Relaxed structures: P31c Ge3N4(10-10) on P63mc InN(11-20)

2 cells of Ge3N4(10-10) on 3 of InN(11-20), with [0001] along [1-100]; the film is strained by +4.6% and +3.3% in the plane and −2.6% along its normal. The learned potential PET-MAD placed the film on the substrate, for up to three pairs of terminations. DFT then relaxed up to 6 Å on each side of the interface, with the rest of the substrate held and the rest of the film rigid, and the same atoms of each slab alone.

The interface (72 Ge, 78 In and 174 N atoms), relaxed in r2SCAN+rVV10:
324
Lattice="0 6.1322 0 -17.1691 0 0 0 0 56" pbc="T T F"
N -16.458 1.997 6.766
N -10.735 1.997 6.766
N -5.012 1.997 6.766
N -13.596 4.13 6.769
N -7.873 4.13 6.769
N -2.15 4.13 6.769
In -14.432 2.245 7.015
In -8.709 2.245 7.015
In -2.986 2.245 7.015
In -11.57 3.882 7.019
In -5.847 3.882 7.019
In -0.124 3.882 7.019
In -17.159 0.993 8.518
In -11.436 0.993 8.518
In -5.713 0.993 8.518
In -14.297 5.137 8.521
In -8.574 5.137 8.521
In -2.851 5.137 8.521
N -13.599 1.031 8.563
N -7.876 1.031 8.563
N -2.153 1.031 8.563
N -16.46 5.1 8.564
N -10.738 5.1 8.564
N -5.014 5.1 8.564
N -16.474 2.032 10.32
N -10.751 2.032 10.32
N -5.028 2.032 10.32
N -13.613 4.099 10.32
N -7.89 4.099 10.32
N -2.167 4.099 10.32
In -14.304 2.053 10.357
In -8.581 2.053 10.357
In -2.858 2.053 10.357
In -17.166 4.077 10.358
In -11.443 4.077 10.358
In -5.72 4.077 10.358
In -17.159 1.022 12.099
N -13.603 1.022 12.099
In -11.435 1.022 12.099
N -7.88 1.022 12.099
In -5.713 1.022 12.099
N -2.157 1.022 12.099
N -16.464 5.11 12.099
In -14.297 5.11 12.099
N -10.741 5.11 12.099
In -8.574 5.11 12.099
N -5.018 5.11 12.099
In -2.851 5.11 12.099
N -16.464 2.044 13.87
In -14.297 2.044 13.87
N -10.741 2.044 13.87
In -8.574 2.044 13.87
N -5.018 2.044 13.87
In -2.851 2.044 13.87
In -17.159 4.088 13.87
N -13.603 4.088 13.87
In -11.435 4.088 13.87
N -7.88 4.088 13.87
In -5.713 4.088 13.87
N -2.157 4.088 13.87
In -17.159 1.022 15.64
N -13.603 1.022 15.64
In -11.435 1.022 15.64
N -7.88 1.022 15.64
In -5.713 1.022 15.64
N -2.157 1.022 15.64
N -16.464 5.11 15.64
In -14.297 5.11 15.64
N -10.741 5.11 15.64
In -8.574 5.11 15.64
N -5.018 5.11 15.64
In -2.851 5.11 15.64
N -16.464 2.044 17.41
In -14.297 2.044 17.41
N -10.741 2.044 17.41
In -8.574 2.044 17.41
N -5.018 2.044 17.41
In -2.851 2.044 17.41
In -17.159 4.088 17.41
N -13.603 4.088 17.41
In -11.435 4.088 17.41
N -7.88 4.088 17.41
In -5.713 4.088 17.41
N -2.157 4.088 17.41
In -17.159 1.022 19.18
N -13.603 1.022 19.18
In -11.435 1.022 19.18
N -7.88 1.022 19.18
In -5.713 1.022 19.18
N -2.157 1.022 19.18
N -16.464 5.11 19.18
In -14.297 5.11 19.18
N -10.741 5.11 19.18
In -8.574 5.11 19.18
N -5.018 5.11 19.18
In -2.851 5.11 19.18
N -16.464 2.044 20.95
In -14.297 2.044 20.95
N -10.741 2.044 20.95
In -8.574 2.044 20.95
N -5.018 2.044 20.95
In -2.851 2.044 20.95
In -17.159 4.088 20.95
N -13.603 4.088 20.95
In -11.435 4.088 20.95
N -7.88 4.088 20.95
In -5.713 4.088 20.95
N -2.157 4.088 20.95
In -17.159 1.022 22.721
N -13.603 1.022 22.721
In -11.435 1.022 22.721
N -7.88 1.022 22.721
In -5.713 1.022 22.721
N -2.157 1.022 22.721
N -16.464 5.11 22.721
In -14.297 5.11 22.721
N -10.741 5.11 22.721
In -8.574 5.11 22.721
N -5.018 5.11 22.721
In -2.851 5.11 22.721
N -10.641 2.08 24.383
N -13.537 4.016 24.378
N -16.503 2.022 24.507
In -14.338 2.034 24.514
In -8.497 2.083 24.477
N -5.049 2.064 24.481
In -11.399 4.072 24.473
N -7.836 4.136 24.509
In -5.647 4.139 24.543
N -2.219 4.072 24.527
In -0.049 4.053 24.455
In -2.875 1.995 24.556
In -11.427 1.087 26.1
N -16.309 5.115 26.073
In -14.14 5.145 26.071
N -13.536 1.014 26.233
In -8.678 5.188 26.173
In -0.016 0.92 26.257
N -7.896 1.067 26.326
N -10.828 5.162 26.27
N -2.174 0.954 26.383
In -5.7 1.147 26.359
In -2.812 5.025 26.399
N -5.02 5.245 26.355
N -4.83 2.462 27.735
In -16.168 3.837 27.722
N -16.118 1.767 27.845
N -11.023 2.206 27.825
N -1.542 3.849 27.78
In -8.975 1.996 27.914
N -13.89 3.967 27.879
N -8.113 4.111 27.947
In -11.754 4.185 28.011
In -5.916 4.16 27.977
In -2.843 2.098 28.128
In -13.803 1.789 28.255
Ge -1.158 4.476 29.432
Ge -8.924 4.57 29.546
Ge -16.472 1.468 29.608
N -0.644 0.173 29.752
N -8.959 0.315 29.839
N -5.985 0.744 30.137
N -14.721 1.202 30.106
N -10.893 4.651 30.052
N -17.16 3.196 30.211
N -8.332 3.11 30.447
N -2.725 4.822 30.373
Ge -7.573 1.337 30.592
N -11.906 1.615 30.578
N -3.161 1.754 30.553
Ge -10.674 0.332 30.763
Ge -2.033 0.34 30.948
Ge -11.6 3.232 31.339
Ge -4.894 1.357 31.431
Ge -3.024 3.421 31.505
Ge -14.127 1.572 31.803
N -4.754 3.194 32.123
Ge -16.959 3.313 32.074
N -13.339 3.305 32.111
Ge -8.48 3.264 32.273
N -7.654 1.61 32.456
N -15.985 1.783 32.524
N -10.241 0.152 32.565
N -10.259 3.331 32.641
N -16.046 4.844 32.589
N -4.545 0.022 32.73
N -1.511 0.3 32.676
N -1.567 3.348 32.651
N -7.504 4.778 32.677
N -13.36 0.153 32.845
Ge -14.239 4.637 33.078
Ge -5.639 4.581 33.068
Ge -8.489 0.163 33.187
Ge -16.887 0.291 33.156
Ge -11.692 0.232 33.707
Ge -2.99 0.217 33.773
Ge -10.608 3.316 34.416
Ge -1.97 3.317 34.419
N -11.526 1.755 34.785
N -2.942 1.755 34.785
N -11.625 4.799 34.768
N -3.04 4.799 34.768
N -14.522 4.243 34.895
N -5.937 4.243 34.895
N -16.943 0.088 34.992
N -8.358 0.088 34.992
N -8.932 3.182 35.3
N -0.348 3.182 35.3
Ge -16.251 4.566 35.547
Ge -7.667 4.566 35.547
Ge -13.032 4.572 35.971
Ge -4.447 4.572 35.971
Ge -8.74 1.506 36.146
Ge -0.155 1.506 36.146
Ge -11.957 1.502 36.566
Ge -3.372 1.502 36.566
N -13.222 0.118 36.812
N -4.638 0.118 36.812
N -12.648 3.156 37.126
N -4.063 3.156 37.126
N -10.228 1.175 37.222
N -1.644 1.175 37.222
N -15.914 1.729 37.346
N -7.33 1.729 37.346
N -15.815 4.815 37.326
N -7.23 4.815 37.326
Ge -14.851 0.247 37.725
Ge -6.266 0.247 37.725
Ge -15.953 3.295 38.371
Ge -7.368 3.295 38.371
Ge -9.969 1.56 39.005
Ge -1.384 1.56 39.005
Ge -12.699 3.307 38.961
Ge -4.115 3.307 38.961
N -9.072 3.209 39.199
N -0.488 3.209 39.199
N -14.476 0.234 39.52
N -5.891 0.234 39.52
N -11.782 1.757 39.499
N -3.197 1.757 39.499
N -14.481 3.302 39.512
N -5.896 3.302 39.512
N -11.785 4.823 39.532
N -3.201 4.823 39.532
N -9.064 0.139 39.839
N -0.48 0.139 39.839
Ge -9.973 4.631 40.033
Ge -1.388 4.631 40.033
Ge -12.697 0.243 40.075
Ge -4.112 0.243 40.075
Ge -15.945 0.233 40.663
Ge -7.36 0.233 40.663
Ge -14.853 3.317 41.308
Ge -6.269 3.317 41.308
N -15.818 1.755 41.705
N -7.234 1.755 41.705
N -15.917 4.799 41.688
N -7.333 4.799 41.688
N -10.23 4.243 41.815
N -1.645 4.243 41.815
N -12.65 0.088 41.912
N -4.066 0.088 41.912
N -13.225 3.182 42.22
N -4.64 3.182 42.22
Ge -11.959 4.566 42.467
Ge -3.374 4.566 42.467
Ge -8.74 4.572 42.891
Ge -0.155 4.572 42.891
Ge -13.032 1.506 43.066
Ge -4.447 1.506 43.066
Ge -16.249 1.502 43.486
Ge -7.665 1.502 43.486
N -8.93 0.118 43.732
N -0.345 0.118 43.732
N -16.94 3.156 44.045
N -8.356 3.156 44.045
N -14.521 1.175 44.142
N -5.936 1.175 44.142
N -11.523 4.815 44.246
N -2.938 4.815 44.246
N -11.622 1.729 44.266
N -3.038 1.729 44.266
Ge -10.589 0.247 44.605
Ge -2.005 0.247 44.605
Ge -11.646 3.28 45.286
Ge -3.062 3.28 45.286
Ge -17.021 3.262 45.862
Ge -8.436 3.262 45.862
Ge -14.217 1.538 45.977
Ge -5.633 1.538 45.977
N -13.228 3.143 46.281
N -4.644 3.143 46.281
N -10.212 0.279 46.373
N -1.627 0.279 46.373
N -16.076 1.724 46.394
N -7.492 1.724 46.394
N -10.194 3.251 46.402
N -1.609 3.251 46.402
N -16.239 4.693 46.704
N -7.654 4.693 46.704
Ge -17.031 0.211 46.796
Ge -8.447 0.211 46.796
N -13.32 0.201 46.939
N -4.736 0.201 46.939
Ge -11.593 0.31 47.617
Ge -3.008 0.31 47.617
Ge -13.522 4.49 47.62
Ge -4.937 4.49 47.62
Ge -10.66 3.423 48.168
Ge -2.075 3.423 48.168
N -11.802 4.776 48.399
N -3.217 4.776 48.399
Ge -16.194 4.416 48.615
Ge -7.61 4.416 48.615
N -16.989 0.06 48.72
N -8.405 0.06 48.72
N -11.036 1.654 48.808
N -2.451 1.654 48.808
N -14.557 4.008 48.996
N -5.972 4.008 48.996
N -9.02 3.306 49.149
N -0.435 3.306 49.149
Ge -9.265 1.502 49.231
Ge -0.681 1.502 49.231

The strained slab of P31c Ge3N4(10-10) alone (72 Ge and 96 N atoms), relaxed in r2SCAN+rVV10:
168
Lattice="0 6.1322 0 -17.1691 0 0 0 0 33.6" pbc="T T F"
Ge -9.268 4.565 7.041
Ge -0.683 4.565 7.041
N -9.009 0.23 7.199
N -0.425 0.23 7.2
N -14.544 0.956 7.31
N -5.959 0.955 7.31
N -11.029 4.735 7.514
N -2.444 4.735 7.514
N -16.996 3.123 7.588
N -8.411 3.123 7.588
Ge -16.189 1.353 7.694
Ge -7.605 1.353 7.693
N -11.8 1.718 7.929
N -3.216 1.718 7.929
Ge -10.653 0.363 8.148
Ge -2.068 0.363 8.148
Ge -13.524 1.427 8.702
Ge -4.939 1.427 8.702
Ge -11.587 3.39 8.692
Ge -3.002 3.39 8.692
N -13.307 3.271 9.383
N -4.723 3.27 9.383
Ge -17.029 3.295 9.499
Ge -8.444 3.295 9.499
N -16.233 1.643 9.607
N -7.649 1.643 9.607
N -10.187 0.21 9.918
N -1.602 0.211 9.918
N -10.206 3.368 9.944
N -1.622 3.367 9.944
N -16.066 4.798 9.931
N -7.481 4.799 9.931
N -13.216 0.074 10.027
N -4.632 0.074 10.027
Ge -14.209 4.605 10.338
Ge -5.624 4.605 10.338
Ge -17.014 0.207 10.452
Ge -8.429 0.207 10.452
Ge -11.642 0.223 11.026
Ge -3.058 0.223 11.026
Ge -10.583 3.323 11.707
Ge -1.998 3.323 11.707
N -11.618 4.805 12.049
N -3.034 4.805 12.049
N -11.519 1.76 12.066
N -2.935 1.76 12.066
N -14.515 4.249 12.177
N -5.931 4.249 12.177
N -16.936 0.094 12.273
N -8.351 0.094 12.273
N -8.926 3.188 12.582
N -0.341 3.188 12.582
Ge -16.244 4.572 12.828
Ge -7.66 4.572 12.828
Ge -13.025 4.578 13.252
Ge -4.441 4.578 13.252
Ge -8.733 1.512 13.427
Ge -0.148 1.512 13.427
Ge -11.95 1.508 13.848
Ge -3.366 1.508 13.848
N -13.215 0.124 14.094
N -4.631 0.124 14.094
N -12.641 3.162 14.407
N -4.057 3.162 14.407
N -10.222 1.181 14.504
N -1.637 1.181 14.504
N -15.908 1.734 14.628
N -7.323 1.734 14.628
N -15.808 4.821 14.608
N -7.224 4.821 14.608
Ge -14.844 0.253 15.007
Ge -6.259 0.253 15.007
Ge -15.946 3.301 15.653
Ge -7.361 3.301 15.653
Ge -12.693 3.312 16.243
Ge -4.108 3.312 16.243
Ge -9.962 1.566 16.287
Ge -1.377 1.566 16.287
N -9.066 3.215 16.48
N -0.481 3.215 16.48
N -14.469 0.24 16.802
N -5.884 0.24 16.802
N -11.775 1.763 16.781
N -3.19 1.763 16.781
N -14.474 3.308 16.794
N -5.889 3.308 16.794
N -11.778 4.829 16.814
N -3.194 4.829 16.814
N -9.058 0.145 17.12
N -0.473 0.145 17.12
Ge -9.966 4.637 17.315
Ge -1.381 4.637 17.315
Ge -12.69 0.249 17.357
Ge -4.106 0.249 17.357
Ge -15.938 0.238 17.945
Ge -7.353 0.238 17.945
Ge -14.847 3.323 18.589
Ge -6.262 3.323 18.589
N -15.812 1.76 18.986
N -7.227 1.76 18.986
N -15.911 4.805 18.969
N -7.326 4.805 18.969
N -10.223 4.249 19.097
N -1.638 4.249 19.097
N -12.644 0.094 19.193
N -4.059 0.094 19.193
N -13.218 3.188 19.502
N -4.633 3.188 19.502
Ge -11.952 4.572 19.748
Ge -3.368 4.572 19.748
Ge -8.733 4.578 20.172
Ge -0.148 4.578 20.172
Ge -13.025 1.512 20.347
Ge -4.441 1.512 20.347
Ge -16.242 1.508 20.768
Ge -7.658 1.508 20.768
N -8.923 0.124 21.014
N -0.339 0.124 21.014
N -16.933 3.162 21.327
N -8.349 3.162 21.327
N -14.514 1.181 21.424
N -5.929 1.181 21.424
N -11.615 1.734 21.548
N -3.031 1.734 21.548
N -11.516 4.821 21.528
N -2.931 4.821 21.528
Ge -10.583 0.253 21.887
Ge -1.998 0.253 21.887
Ge -11.64 3.286 22.568
Ge -3.055 3.286 22.568
Ge -17.014 3.268 23.144
Ge -8.43 3.268 23.144
Ge -14.211 1.544 23.259
Ge -5.626 1.544 23.259
N -13.222 3.148 23.563
N -4.637 3.148 23.563
N -10.205 0.284 23.654
N -1.62 0.284 23.654
N -16.07 1.73 23.675
N -7.485 1.73 23.675
N -10.187 3.257 23.683
N -1.602 3.257 23.683
N -16.232 4.699 23.985
N -7.648 4.699 23.985
Ge -17.025 0.216 24.078
Ge -8.44 0.216 24.078
N -13.313 0.206 24.221
N -4.729 0.206 24.221
Ge -11.586 0.315 24.898
Ge -3.002 0.315 24.898
Ge -13.515 4.496 24.902
Ge -4.931 4.496 24.902
Ge -10.653 3.429 25.45
Ge -2.069 3.429 25.45
N -11.795 4.782 25.681
N -3.21 4.782 25.681
Ge -16.188 4.421 25.897
Ge -7.603 4.421 25.897
N -16.982 0.066 26.002
N -8.398 0.066 26.002
N -11.029 1.66 26.09
N -2.445 1.66 26.09
N -14.55 4.014 26.278
N -5.965 4.014 26.278
N -9.013 3.312 26.43
N -0.429 3.312 26.43
Ge -9.258 1.508 26.512
Ge -0.674 1.508 26.512
